Relaxed structures: Pm-3m ScPd3(110) on Fm-3m ThO2(110)

3 cells of ScPd3(110) on 3 of ThO2(110), with [1-11] along [1-1-2]; the film is strained by −0.3% and −0.3% in the plane and +0.5% along its normal. The learned potential PET-MAD placed the film on the substrate, for up to three pairs of terminations. DFT then relaxed up to 6 Å on each side of the interface, with the rest of the substrate held and the rest of the film rigid, and the same atoms of each slab alone.

The interface (60 O, 45 Pd, 15 Sc and 30 Th atoms), relaxed in r2SCAN+rVV10:
150
Lattice="3.9524 5.5896 0 -7.9049 5.5896 0 0 0 46.08" pbc="T T F"
O 0 1.472 6.858
O -3.952 4.104 6.861
O 0 4.104 6.861
O -3.952 7.061 6.858
O 0 7.061 6.858
O -3.952 9.694 6.861
Th -1.971 2.789 6.964
Th -5.923 8.378 6.964
Th -1.971 8.378 6.964
Th -3.951 5.585 8.635
Th 0.002 5.585 8.635
Th -3.951 11.175 8.635
O -1.974 1.411 8.76
O -1.976 4.168 8.761
O 1.977 4.168 8.761
O -5.926 7 8.76
O -1.974 7 8.76
O -1.976 9.758 8.761
O -0.001 1.395 10.735
O -3.953 4.188 10.733
O -0.001 4.188 10.733
O -3.954 6.985 10.735
O -0.001 6.985 10.735
O -3.953 9.777 10.733
Th -1.974 2.793 10.754
Th -5.927 8.383 10.754
Th -1.974 8.383 10.754
Th 0 0 12.704
O -1.976 1.397 12.704
O -5.929 4.192 12.704
O -1.976 4.192 12.704
O 1.976 4.192 12.704
Th -3.952 5.59 12.704
Th 0 5.59 12.704
O -5.929 6.987 12.704
O -1.976 6.987 12.704
O 0 1.397 14.68
Th -1.976 2.795 14.68
Th 1.976 2.795 14.68
O -3.952 4.192 14.68
O 0 4.192 14.68
O -3.952 6.987 14.68
O 0 6.987 14.68
Th -1.976 8.384 14.68
O -3.952 9.782 14.68
Th 0 0 16.656
O -1.976 1.397 16.656
O -5.929 4.192 16.656
O -1.976 4.192 16.656
O 1.976 4.192 16.656
Th -3.952 5.59 16.656
Th 0 5.59 16.656
O -5.929 6.987 16.656
O -1.976 6.987 16.656
O 0 1.397 18.633
Th -1.976 2.795 18.633
Th 1.976 2.795 18.633
O -3.952 4.192 18.633
O 0 4.192 18.633
O -3.952 6.987 18.633
O 0 6.987 18.633
Th -1.976 8.384 18.633
O -3.952 9.782 18.633
Th -0.004 0.005 20.596
O -1.964 1.392 20.612
O -1.929 4.168 20.636
O 1.957 4.194 20.606
Th -3.955 5.59 20.596
Th 0.011 5.582 20.612
O -5.97 7.005 20.62
O -1.952 6.967 20.594
O -1.995 9.79 20.595
O -3.909 4.173 22.508
O -4.003 6.995 22.48
Th -1.983 2.779 22.606
O 0.066 6.987 22.599
Th -5.9 8.401 22.608
Th -1.986 8.366 22.571
O -4.029 9.799 22.568
O -0.013 1.415 22.653
O 0.041 4.202 22.7
O -5.92 4.327 24.27
O -2.056 6.788 24.26
Th -3.972 5.523 24.469
Th -7.752 5.595 24.517
O -5.722 7.087 24.545
O -2.133 4.059 24.562
Th -0.178 5.64 24.569
O 1.795 6.894 24.947
O 2.326 4.2 25.031
Sc -2.611 2.929 26.257
Sc -5.152 8.133 26.294
Pd -1.468 8.463 26.492
Pd -0.532 4.575 27.029
Sc 2.077 5.519 27
Pd -7.199 6.502 27.006
Pd -5.012 5.185 27.802
Pd -2.543 6.211 27.799
Pd -3.743 9.646 27.99
Pd 0.15 6.97 28.092
Pd -1.175 2.261 28.255
Pd 1.427 3.249 28.274
Pd -3.128 3.828 29.346
Pd -4.456 7.383 29.414
Sc -1.78 8.396 29.423
Pd 2.147 5.551 29.608
Sc -0.567 4.729 29.7
Sc -7.015 6.395 29.672
Pd -5.074 5.076 30.903
Pd -2.485 6.094 30.895
Pd 0.177 7.053 30.905
Pd -3.772 9.698 30.896
Pd -1.156 2.329 30.962
Pd 1.497 3.227 30.978
Sc -3.121 3.715 32.335
Pd -0.486 4.647 32.335
Sc 2.148 5.578 32.335
Pd -7.074 6.51 32.335
Sc -4.439 7.441 32.335
Pd -1.804 8.373 32.335
Pd -1.145 2.318 33.745
Pd 1.49 3.249 33.745
Pd -5.098 5.112 33.745
Pd -2.463 6.044 33.745
Pd 0.172 6.976 33.745
Pd -3.78 9.77 33.745
Pd -3.122 3.715 35.12
Sc -0.485 4.646 35.147
Pd 2.148 5.579 35.12
Sc -7.072 6.509 35.147
Pd -4.439 7.442 35.12
Sc -1.802 8.372 35.147
Pd -1.146 2.318 36.506
Pd 1.493 3.252 36.505
Pd -5.094 5.115 36.505
Pd -2.463 6.044 36.506
Pd 0.176 6.978 36.505
Pd -3.781 9.771 36.506
Pd -0.485 4.647 37.897
Pd -7.072 6.51 37.897
Pd -1.802 8.373 37.897
Sc -3.118 3.715 37.955
Sc 2.152 5.578 37.955
Sc -4.436 7.441 37.955
Pd -1.159 2.31 39.238
Pd 1.504 3.253 39.236
Pd -5.083 5.116 39.236
Pd -2.477 6.037 39.238
Pd 0.187 6.979 39.236
Pd -3.794 9.763 39.238

The strained slab of Pm-3m ScPd3(110) alone (45 Pd and 15 Sc atoms), relaxed in r2SCAN+rVV10:
60
Lattice="3.9524 5.5896 0 -7.9049 5.5896 0 0 0 25.6" pbc="T T F"
Pd -0.473 4.63 6.593
Pd -7.06 6.494 6.593
Pd -1.79 8.357 6.593
Sc -3.106 3.699 6.688
Sc 2.164 5.562 6.688
Sc -4.424 7.426 6.688
Pd -1.135 2.298 7.823
Pd 1.508 3.237 7.822
Pd -5.079 5.1 7.822
Pd -2.453 6.024 7.823
Pd 0.191 6.963 7.822
Pd -3.77 9.75 7.823
Pd -3.108 3.698 9.296
Sc -0.472 4.63 9.323
Pd 2.162 5.562 9.296
Sc -7.06 6.493 9.323
Pd -4.425 7.425 9.296
Sc -1.79 8.356 9.323
Pd -1.135 2.302 10.696
Pd 1.506 3.231 10.695
Pd -5.081 5.094 10.695
Pd -2.453 6.029 10.696
Pd 0.189 6.957 10.695
Pd -3.77 9.755 10.696
Sc -3.109 3.698 12.1
Pd -0.474 4.629 12.1
Sc 2.161 5.561 12.1
Pd -7.061 6.492 12.1
Sc -4.426 7.424 12.1
Pd -1.791 8.356 12.1
Pd -1.132 2.3 13.51
Pd 1.502 3.232 13.51
Pd -5.085 5.095 13.51
Pd -2.45 6.027 13.51
Pd 0.185 6.958 13.51
Pd -3.767 9.753 13.51
Pd -3.109 3.698 14.885
Sc -0.472 4.628 14.912
Pd 2.161 5.561 14.885
Sc -7.059 6.491 14.912
Pd -4.426 7.424 14.885
Sc -1.789 8.354 14.912
Pd -1.133 2.3 16.271
Pd 1.506 3.234 16.27
Pd -5.082 5.097 16.27
Pd -2.45 6.027 16.271
Pd 0.188 6.96 16.27
Pd -3.768 9.753 16.271
Sc -3.105 3.697 17.72
Pd -0.472 4.63 17.662
Sc 2.164 5.56 17.72
Pd -7.06 6.493 17.662
Sc -4.423 7.424 17.72
Pd -1.79 8.356 17.662
Pd -1.147 2.293 19.003
Pd 1.517 3.236 19.001
Pd -5.07 5.099 19.001
Pd -2.464 6.019 19.003
Pd 0.2 6.962 19.001
Pd -3.782 9.746 19.003

The interface (60 O, 45 Pd, 15 Sc and 30 Th atoms), relaxed in r2SCAN+rVV10:
150
Lattice="3.9524 5.5896 0 -7.9049 5.5896 0 0 0 46.08" pbc="T T F"
O 0 1.472 6.878
O -3.952 4.104 6.881
O 0 4.104 6.881
O -3.952 7.061 6.878
O 0 7.061 6.878
O -3.952 9.694 6.881
Th -1.971 2.789 6.984
Th -5.923 8.378 6.984
Th -1.971 8.378 6.984
Th -3.951 5.585 8.655
Th 0.002 5.585 8.655
Th -3.951 11.175 8.655
O -1.974 1.411 8.779
O -1.976 4.168 8.78
O 1.977 4.168 8.78
O -5.926 7 8.779
O -1.974 7 8.779
O -1.976 9.758 8.78
O -0.001 1.395 10.754
Th -1.974 2.793 10.773
O -3.953 4.188 10.753
O -0.001 4.188 10.753
O -3.954 6.985 10.754
O -0.001 6.985 10.754
Th -5.927 8.383 10.773
Th -1.974 8.383 10.773
O -3.953 9.777 10.753
Th 0 0 12.724
O -1.976 1.397 12.724
O -5.929 4.192 12.724
O -1.976 4.192 12.724
O 1.976 4.192 12.724
Th -3.952 5.59 12.724
Th 0 5.59 12.724
O -5.929 6.987 12.724
O -1.976 6.987 12.724
O 0 1.397 14.7
Th -1.976 2.795 14.7
Th 1.976 2.795 14.7
O -3.952 4.192 14.7
O 0 4.192 14.7
O -3.952 6.987 14.7
O 0 6.987 14.7
Th -1.976 8.384 14.7
O -3.952 9.782 14.7
Th 0 0 16.676
O -1.976 1.397 16.676
O -5.929 4.192 16.676
O -1.976 4.192 16.676
O 1.976 4.192 16.676
Th -3.952 5.59 16.676
Th 0 5.59 16.676
O -5.929 6.987 16.676
O -1.976 6.987 16.676
O 0 1.397 18.652
Th -1.976 2.795 18.652
Th 1.976 2.795 18.652
O -3.952 4.192 18.652
O 0 4.192 18.652
O -3.952 6.987 18.652
O 0 6.987 18.652
Th -1.976 8.384 18.652
O -3.952 9.782 18.652
Th 0.002 0.004 20.599
O -1.971 1.397 20.624
O -5.911 4.193 20.614
O -1.987 4.191 20.628
O 1.97 4.192 20.637
Th -3.955 5.585 20.609
Th 0 5.59 20.594
O -5.938 6.984 20.613
O -1.972 6.986 20.642
O -0.006 1.377 22.601
Th 1.964 2.798 22.649
O -3.952 4.222 22.63
O -0.048 4.197 22.586
O -3.995 6.994 22.596
O 0.045 6.99 22.587
O -3.904 9.767 22.571
Th -1.976 2.798 22.689
Th -1.962 8.378 22.652
O 1.986 4.27 24.411
Th 0.008 5.594 24.429
O -1.985 6.914 24.431
Th -3.957 11.122 24.442
Th -3.94 5.654 24.484
O -5.902 4.215 24.613
O -2.002 4.246 24.595
O -5.967 6.937 24.582
O 2.016 6.943 24.592
Pd -6.446 7.375 26.709
Pd -3.888 8.384 26.743
Pd -1.335 9.301 26.676
Pd -1.381 1.061 26.784
Pd -2.417 4.408 26.762
Pd 0.096 5.529 27.077
Sc -7.153 5.123 28.144
Pd -4.466 5.971 28.07
Sc -1.972 6.969 28.084
Sc -0.532 3.126 28.206
Pd 2.1 4.129 28.158
Pd 0.62 7.914 28.227
Pd -5.233 3.715 29.498
Pd -2.528 4.623 29.499
Pd 2.702 6.464 29.51
Pd -6.486 7.382 29.493
Pd -3.874 8.321 29.524
Pd 0.087 5.53 29.663
Sc -3.224 2.303 30.941
Sc 2.065 4.127 30.93
Pd -7.17 5.082 30.938
Sc -4.521 6.001 30.915
Pd -1.907 6.951 30.93
Pd -0.583 3.186 30.953
Pd -1.242 0.881 32.335
Pd -5.194 3.676 32.335
Pd -2.559 4.608 32.335
Pd 0.076 5.539 32.335
Pd -6.511 7.402 32.335
Pd -3.876 8.334 32.335
Pd -3.218 2.279 33.745
Sc -0.583 3.21 33.745
Pd 2.052 4.142 33.745
Sc -7.17 5.073 33.745
Pd -4.535 6.005 33.745
Sc -1.9 6.937 33.745
Pd -1.242 0.882 35.138
Pd -5.189 3.679 35.137
Pd -2.559 4.609 35.138
Pd 0.081 5.542 35.137
Pd -6.507 7.405 35.137
Pd -3.877 8.335 35.138
Sc -3.215 2.279 36.527
Pd -0.582 3.212 36.542
Sc 2.054 4.142 36.527
Pd -7.169 5.075 36.542
Sc -4.533 6.005 36.527
Pd -1.899 6.939 36.542
Pd -1.231 0.888 38.003
Pd -2.549 4.614 38.003
Pd 0.07 5.538 37.998
Pd -6.517 7.402 37.998
Pd -3.866 8.341 38.003
Pd -1.248 9.265 37.998
Pd -3.216 2.282 39.248
Sc -0.578 3.215 39.163
Pd 2.053 4.145 39.248
Sc -7.165 5.078 39.163
Pd -4.534 6.008 39.248
Sc -1.895 6.941 39.163

The strained slab of Pm-3m ScPd3(110) alone (45 Pd and 15 Sc atoms), relaxed in r2SCAN+rVV10:
60
Lattice="3.9524 5.5896 0 -7.9049 5.5896 0 0 0 25.6" pbc="T T F"
Pd -1.231 0.883 6.587
Pd -2.549 4.609 6.587
Pd 0.051 5.522 6.587
Pd -6.536 7.386 6.587
Pd -3.866 8.336 6.587
Pd -1.266 9.249 6.587
Sc -0.59 3.203 7.882
Pd 2.045 4.135 7.909
Pd -4.542 5.998 7.909
Sc -1.907 6.929 7.882
Pd 0.728 7.861 7.909
Sc -3.225 10.656 7.882
Pd -2.566 4.599 9.302
Pd 0.07 5.534 9.302
Pd 2.703 6.462 9.302
Pd -6.517 7.397 9.302
Pd -3.884 8.325 9.302
Pd -1.248 9.26 9.302
Pd -0.59 3.203 10.705
Sc 2.045 4.135 10.684
Sc -4.542 5.998 10.684
Pd -1.907 6.93 10.705
Sc 0.728 7.861 10.684
Pd -3.225 10.656 10.705
Pd -2.566 4.601 12.09
Pd 0.069 5.532 12.09
Pd 2.704 6.464 12.09
Pd -6.519 7.395 12.09
Pd -3.884 8.327 12.09
Pd -1.249 9.259 12.09
Sc -0.59 3.203 13.499
Pd 2.045 4.135 13.499
Pd -4.542 5.998 13.499
Sc -1.907 6.93 13.499
Pd 0.728 7.861 13.499
Sc -3.225 10.656 13.499
Pd -2.566 4.602 14.892
Pd 0.073 5.535 14.891
Pd 2.704 6.465 14.892
Pd -6.514 7.398 14.891
Pd -3.884 8.328 14.892
Pd -1.244 9.261 14.891
Pd -0.589 3.205 16.296
Sc 2.047 4.135 16.282
Sc -4.54 5.998 16.282
Pd -1.906 6.931 16.296
Sc 0.73 7.862 16.282
Pd -3.224 10.658 16.296
Pd -1.238 0.881 17.757
Pd -2.556 4.607 17.757
Pd 0.063 5.532 17.753
Pd -6.525 7.395 17.753
Pd -3.873 8.334 17.757
Pd -1.255 9.258 17.753
Sc -0.585 3.208 18.918
Sc -7.172 5.071 18.918
Sc -1.902 6.934 18.918
Pd 2.046 4.138 19.003
Pd -4.541 6.001 19.003
Pd 0.729 7.865 19.003

The interface (60 O, 45 Pd, 15 Sc and 30 Th atoms), relaxed in r2SCAN+rVV10:
150
Lattice="3.9524 5.5896 0 -7.9049 5.5896 0 0 0 48" pbc="T T F"
O 0 1.472 7.434
O -3.952 4.104 7.437
O 0 4.104 7.437
O -3.952 7.061 7.434
O 0 7.061 7.434
O -3.952 9.694 7.437
Th -1.971 2.789 7.54
Th -5.923 8.378 7.54
Th -1.971 8.378 7.54
Th -3.951 5.585 9.211
Th 0.002 5.585 9.211
Th -3.951 11.175 9.211
O -1.974 1.411 9.335
O -1.976 4.168 9.336
O 1.977 4.168 9.336
O -5.926 7 9.335
O -1.974 7 9.335
O -1.976 9.758 9.336
O -0.001 1.395 11.31
Th -1.974 2.793 11.329
O -3.953 4.188 11.309
O -0.001 4.188 11.309
O -3.954 6.985 11.31
O -0.001 6.985 11.31
Th -5.927 8.383 11.329
Th -1.974 8.383 11.329
O -3.953 9.777 11.309
Th 0 0 13.279
O -1.976 1.397 13.279
O -5.929 4.192 13.279
O -1.976 4.192 13.279
O 1.976 4.192 13.279
Th -3.952 5.59 13.279
Th 0 5.59 13.279
O -5.929 6.987 13.279
O -1.976 6.987 13.279
O 0 1.397 15.256
Th -1.976 2.795 15.256
Th 1.976 2.795 15.256
O -3.952 4.192 15.256
O 0 4.192 15.256
O -3.952 6.987 15.256
O 0 6.987 15.256
Th -1.976 8.384 15.256
O -3.952 9.782 15.256
Th 0 0 17.232
O -1.976 1.397 17.232
O -5.929 4.192 17.232
O -1.976 4.192 17.232
O 1.976 4.192 17.232
Th -3.952 5.59 17.232
Th 0 5.59 17.232
O -5.929 6.987 17.232
O -1.976 6.987 17.232
O 0 1.397 19.208
Th -1.976 2.795 19.208
Th 1.976 2.795 19.208
O -3.952 4.192 19.208
O 0 4.192 19.208
O -3.952 6.987 19.208
O 0 6.987 19.208
Th -1.976 8.384 19.208
O -3.952 9.782 19.208
Th 0.003 0.012 21.183
O -1.966 1.395 21.159
O -2.016 4.206 21.198
O 2.015 4.189 21.198
Th -3.97 5.59 21.181
Th 0.014 5.591 21.15
O -5.933 6.978 21.176
O -1.985 6.994 21.186
O -1.974 9.773 21.165
O -0.02 1.421 23.149
O 0.001 4.217 23.107
O -3.949 6.995 23.143
O 0.008 7.014 23.077
Th -1.985 8.354 23.144
Th -1.977 2.825 23.208
Th -5.926 8.367 23.201
O -4.083 4.233 23.27
O -3.813 9.834 23.256
O 2.01 4.296 24.932
O -1.975 4.314 25.009
Th 0.016 5.633 24.96
O -5.946 6.871 24.988
O -1.941 6.999 24.987
O 1.963 6.956 25.018
Th -0.043 0.07 25.104
Th -3.982 5.634 25.136
O -5.914 4.357 25.845
Pd -1.252 3.174 26.831
Pd 1.592 3.994 27.022
Pd -2.057 6.899 27.114
Sc -1.831 9.416 27.788
Pd -3.18 4.566 28.181
Pd 2.202 6.41 28.178
Pd -4.315 8.194 28.248
Sc 0.843 1.832 28.335
Sc -0.414 5.314 28.437
Pd 0.115 7.794 29.421
Pd -3.732 10.591 29.417
Pd -5.105 5.909 29.5
Pd -1.185 3.096 29.599
Pd 1.57 4.051 29.662
Pd -2.447 6.819 29.671
Pd -1.807 9.189 30.916
Pd 0.844 1.698 30.99
Sc -3.148 4.503 30.998
Pd -0.467 5.447 31.046
Sc 2.146 6.4 30.976
Sc -4.4 8.235 31.005
Pd -1.141 3.108 32.391
Pd 1.503 4.038 32.412
Pd -5.096 5.904 32.379
Pd -2.456 6.848 32.417
Pd 0.17 7.788 32.357
Pd -3.777 10.563 32.353
Sc 0.827 1.713 33.784
Pd -3.126 4.508 33.784
Sc -0.491 5.439 33.784
Pd 2.144 6.371 33.784
Pd -4.443 8.234 33.784
Sc -1.808 9.166 33.784
Pd -1.15 3.11 35.194
Pd 1.485 4.042 35.194
Pd -5.102 5.905 35.194
Pd -2.467 6.837 35.194
Pd 0.168 7.768 35.194
Pd -3.785 10.563 35.194
Pd 0.845 1.72 36.59
Sc -3.124 4.506 36.584
Pd -0.472 5.447 36.59
Sc 2.146 6.37 36.584
Sc -4.442 8.233 36.584
Pd -1.79 9.173 36.59
Pd -1.153 3.11 37.953
Pd 1.469 4.037 38.026
Pd -5.118 5.9 38.026
Pd -2.471 6.836 37.953
Pd 0.152 7.764 38.026
Pd -3.788 10.563 37.953
Pd -3.16 4.496 39.308
Pd 2.11 6.359 39.308
Pd -4.478 8.222 39.308
Sc 0.824 1.711 39.368
Sc -0.493 5.438 39.368
Sc -1.81 9.164 39.368
Pd -1.166 3.104 40.613
Pd -2.484 6.831 40.613
Pd -3.801 10.557 40.613

The strained slab of Pm-3m ScPd3(110) alone (45 Pd and 15 Sc atoms), relaxed in r2SCAN+rVV10:
60
Lattice="3.9524 5.5896 0 -7.9049 5.5896 0 0 0 26.88" pbc="T T F"
Pd -1.137 3.191 6.593
Pd 1.48 4.053 6.606
Pd -2.421 6.804 6.631
Sc 0.797 1.811 7.93
Pd -3.18 4.488 7.907
Sc -0.467 5.444 7.888
Pd 2.148 6.41 7.889
Pd -4.426 8.241 7.88
Sc -1.777 9.109 7.954
Pd -3.764 10.584 9.136
Pd -5.129 5.911 9.166
Pd 0.15 7.764 9.212
Pd -1.172 3.125 9.277
Pd 1.517 4.071 9.284
Pd -2.494 6.831 9.277
Pd 0.836 1.707 10.642
Sc -4.44 8.249 10.647
Pd -1.814 9.193 10.638
Sc -3.139 4.518 10.668
Pd -0.488 5.458 10.663
Sc 2.157 6.383 10.666
Pd -5.1 5.919 12.048
Pd -3.78 10.573 12.04
Pd -1.141 3.121 12.055
Pd 1.488 4.049 12.059
Pd -2.464 6.853 12.056
Pd 0.166 7.784 12.053
Sc 0.825 1.723 13.448
Pd -3.127 4.518 13.448
Sc -0.492 5.449 13.448
Pd 2.142 6.381 13.448
Pd -4.445 8.244 13.448
Sc -1.81 9.176 13.448
Pd -1.151 3.12 14.857
Pd 1.484 4.052 14.857
Pd -5.104 5.915 14.857
Pd -2.469 6.847 14.857
Pd 0.166 7.778 14.857
Pd -3.786 10.573 14.857
Sc -3.126 4.516 16.248
Sc 2.144 6.38 16.248
Sc -4.443 8.243 16.248
Pd 0.844 1.73 16.254
Pd -0.474 5.457 16.254
Pd -1.791 9.183 16.254
Pd -1.155 3.12 17.617
Pd -2.472 6.846 17.617
Pd -3.79 10.572 17.617
Pd 1.468 4.047 17.69
Pd -5.12 5.91 17.69
Pd 0.15 7.773 17.69
Sc 0.823 1.721 19.032
Pd -3.162 4.506 18.972
Sc -0.494 5.447 19.032
Pd 2.108 6.369 18.972
Pd -4.479 8.232 18.972
Sc -1.812 9.174 19.032
Pd -1.168 3.114 20.277
Pd -2.486 6.841 20.277
Pd -3.803 10.567 20.277
